Relaxed structures from a DFT study of gaseous SeCl(OEt); name: chloro(ethoxo)selenium

They can include metastable forms and fragments. An ion may have rearranged or come apart. Learned potentials proposed many of the starting structures.

The neutral form of SeCl(OEt) (2 C, 1 Cl, 5 H, 1 O and 1 Se atoms, singlet), relaxed in ωB97X-D3(BJ):
10
pbc="F F F"
Se -0.592 -2.365 -1.013
Cl -0.71 -1.528 -3.003
C 0.031 1.086 0.967
C 0.372 -0.062 0.042
O -0.789 -0.909 -0.047
H 0.89 1.756 1.056
H -0.815 1.654 0.577
H -0.226 0.716 1.962
H 1.217 -0.647 0.419
H 0.622 0.3 -0.961

The cation of SeCl(OEt) (2 C, 1 Cl, 5 H, 1 O and 1 Se atoms, charge +1, doublet), relaxed in ωB97X-D3(BJ):
10
pbc="F F F"
Se -0.028 1.013 2.226
Cl -1.825 1.641 1.391
C 0.505 0.104 -1.046
C -0.087 -0.776 0.025
O 0.422 -0.365 1.363
H 1.595 0.073 -1.022
H 0.173 -0.274 -2.016
H 0.166 1.139 -0.959
H -1.175 -0.747 0.068
H 0.253 -1.808 -0.03

The anion of SeCl(OEt) (2 C, 1 Cl, 5 H, 1 O and 1 Se atoms, charge -1, doublet), relaxed in ωB97X-D3(BJ):
10
pbc="F F F"
Se 2.224 -0.186 -0.056
Cl 3.862 -1.245 1.699
C -1.216 -0.312 0.192
C -0.362 0.697 -0.565
O 0.75 0.09 -1.177
H -0.625 -0.765 0.992
H -2.095 0.171 0.633
H -1.55 -1.106 -0.482
H -0.956 1.168 -1.361
H -0.034 1.489 0.124
